Relaxed structures from a DFT study of the aqueous cleavage of the In-O bond of [In(OH)3-OSi(OH)3]⁻ (a cluster model of a silicate of In) by F⁻; 3 further explicit waters

They can include metastable forms and fragments. Learned potentials proposed many of the starting structures.

The reactants' complex (1 F, 12 H, 1 In, 10 O and 1 Si atoms, charge -2, singlet), relaxed in B3LYP-D4 in a continuum of water:
25
pbc="F F F"
O 1.149 -1.865 2.099
Si -0.341 -1.426 1.568
O -0.949 -0.159 2.427
O -1.302 -2.724 1.93
O -0.299 -1.082 -0.01
In 1.292 -0.092 -1.003
O 1.827 -0.789 -2.887
O 1.703 1.775 -0.132
O 2.753 -1.197 0.147
F -2.129 2.152 -0.928
O -0.226 1.146 -2.228
O -0.609 2.219 1.217
O -2.842 -0.416 -0.827
H 1.871 -1.639 1.425
H -0.839 0.739 2.003
H -2.258 -2.571 1.935
H 2.519 -1.457 -2.772
H 2.44 1.664 0.489
H 3.488 -0.614 0.387
H -0.993 1.57 -1.709
H -0.643 0.601 -2.913
H 0.278 2.103 0.778
H -1.241 2.231 0.45
H -1.938 -0.731 -0.582
H -2.713 0.562 -0.865

The products' complex (1 F, 12 H, 1 In, 10 O and 1 Si atoms, charge -2, singlet), relaxed in B3LYP-D4 in a continuum of water:
25
pbc="F F F"
O -1.197 -2.782 -2.598
Si -0.896 -1.46 -1.655
O -0.012 -0.409 -2.527
O -0.128 -1.881 -0.275
O -2.409 -0.936 -1.32
In 1.362 1.35 0.598
O 1.992 -0.689 0.498
O -0.552 2.225 0.374
O 1.54 1.398 -1.558
F 0.742 0.895 2.618
O 2.889 2.681 1.106
O -2.6 0.626 0.845
O -0.98 -1.12 2.337
H -0.432 -3.204 -3.015
H 0.604 0.3 -2.112
H 0.762 -1.432 -0.012
H 2.127 -1.018 1.399
H -0.625 2.548 -0.537
H 2.439 1.141 -1.812
H 2.983 2.711 2.07
H -1.848 1.271 0.66
H -2.517 -0.337 -0.527
H -2.196 0.003 1.49
H -0.729 -1.485 1.462
H -0.32 -0.397 2.493

An intermediate (1 F, 12 H, 1 In, 10 O and 1 Si atoms, charge -2, singlet), relaxed in B3LYP-D4 in a continuum of water:
25
pbc="F F F"
O -2.078 -1.531 -0.434
Si -0.709 -1.857 0.417
O -1.316 -2.621 1.756
O 0.269 -2.909 -0.38
O 0.102 -0.505 0.772
In 1.648 0.364 -0.425
O 3.452 0.826 0.519
O 2.395 -1.581 -1.044
O 0.846 0.684 -2.352
F 0.981 2.36 0.034
O -1.807 0.719 -1.902
O -1.449 1.001 2.36
O -1.621 2.667 0.103
H -2.026 -0.714 -1.004
H -0.675 -3.069 2.325
H 1.151 -2.486 -0.664
H 3.381 1.724 0.877
H 3.159 -1.82 -0.5
H 1.097 -0.064 -2.915
H -0.833 0.688 -2.13
H -1.855 1.424 -1.214
H -0.901 1.438 3.028
H -0.811 0.462 1.813
H -1.769 2.167 0.935
H -0.631 2.634 0.025

An intermediate (1 F, 12 H, 1 In, 10 O and 1 Si atoms, charge -2, singlet), relaxed in B3LYP-D4 in a continuum of water:
25
pbc="F F F"
O -1.262 -1.074 2.499
Si -0.101 0.064 2.358
O 1.414 -0.492 2.582
O -0.482 1.19 3.488
O -0.092 0.65 0.816
In 0.396 -1.19 -0.947
O 1.256 0.423 -2.065
O -0.678 -2.491 0.42
O 2.146 -1.453 0.305
F 0.895 -2.717 -2.323
O -1.499 -0.654 -1.806
O 0.103 2.783 -2.049
O -2.03 1.654 -0.67
H -1.144 -1.728 1.721
H 1.804 -0.884 1.716
H 0.146 1.913 3.635
H 2.185 0.528 -1.811
H -0.076 -3.186 0.723
H 2.886 -0.953 -0.07
H -0.896 1.086 0.409
H -2.139 -1.34 -1.566
H -0.055 3.018 -2.974
H 0.565 1.882 -2.078
H -1.949 0.762 -1.137
H -1.393 2.211 -1.174

A reactant or product on its own (6 H, 1 In, 7 O and 1 Si atoms, charge -1, singlet), relaxed in B3LYP-D4 in a continuum of water:
15
pbc="F F F"
O 1.597 2.347 1.459
Si 1.015 1.554 0.13
O -0.502 2.087 -0.221
O 2.081 2.113 -1.004
O 1.033 -0.043 0.291
In -0.517 -1.424 0.043
O -0.209 -2.607 -1.619
O -2.069 -0.06 -0.303
O -0.639 -2.397 1.858
H 1.148 2.174 2.299
H -1.187 1.357 -0.302
H 1.945 1.813 -1.915
H 0.02 -3.505 -1.333
H -2.497 -0.241 -1.154
H -1.22 -3.168 1.772
